Relaxed surfaces of Ga3Se9Cu3Al2N2H6 (C2)

Miller indices refer to the conventional cell with roughly a = 42.1 Å, b = 5.6 Å, c = 7.9 Å, beta = 95.4°. A slab's termination, or an adsorbate's site, needn't be the most stable one. Unless it was free, the lattice is the bulk crystal's, which may come from another functional.

A (100) slab (4 Al, 6 Cu, 6 Ga, 12 H, 4 N and 18 Se atoms), relaxed in r2SCAN+rVV10:
50
Lattice="5.6125 0 0 0 7.7156 0 0 0 33.8759" pbc="T T F"
H 1.084 2.161 7.046
H 1.077 6.085 7.049
N 1.419 2.141 8.005
N 1.413 6.093 8.008
H 2.048 1.341 8.124
H 2.046 2.943 8.14
H 2.035 5.286 8.135
H 2.045 6.889 8.136
Se 4.379 4.115 8.582
Se 4.241 0.26 8.933
Al 5.587 2.211 9.4
Al 5.582 6.02 9.403
Cu 2.711 0.259 11.04
Se 1.459 2.299 11.182
Se 1.459 5.935 11.182
Se 4.09 4.117 12.857
Se 4.13 0.259 12.982
Ga 5.556 2.227 13.092
Ga 5.556 6.006 13.092
Cu 2.857 4.117 14.888
Cu 2.79 0.259 14.954
Se 1.414 2.201 15
Se 1.414 6.033 15
Se 4.119 0.259 16.938
Ga 5.579 2.197 16.938
Se 4.101 4.117 16.938
Ga 5.579 6.037 16.938
Cu 2.79 0.259 18.922
Se 1.414 2.201 18.876
Se 1.414 6.033 18.876
Cu 2.857 4.117 18.988
Ga 5.556 2.227 20.784
Ga 5.556 6.007 20.784
Se 4.13 0.259 20.894
Se 4.09 4.117 21.019
Se 1.459 2.299 22.694
Se 1.459 5.935 22.694
Cu 2.711 0.259 22.836
Al 5.582 2.214 24.473
Al 5.587 6.022 24.476
Se 4.241 0.259 24.943
Se 4.379 4.118 25.294
H 2.045 1.344 25.74
H 2.035 2.947 25.741
H 2.046 5.291 25.736
H 2.048 6.893 25.752
N 1.413 2.141 25.868
N 1.419 6.093 25.871
H 1.077 2.149 26.826
H 1.084 6.073 26.83
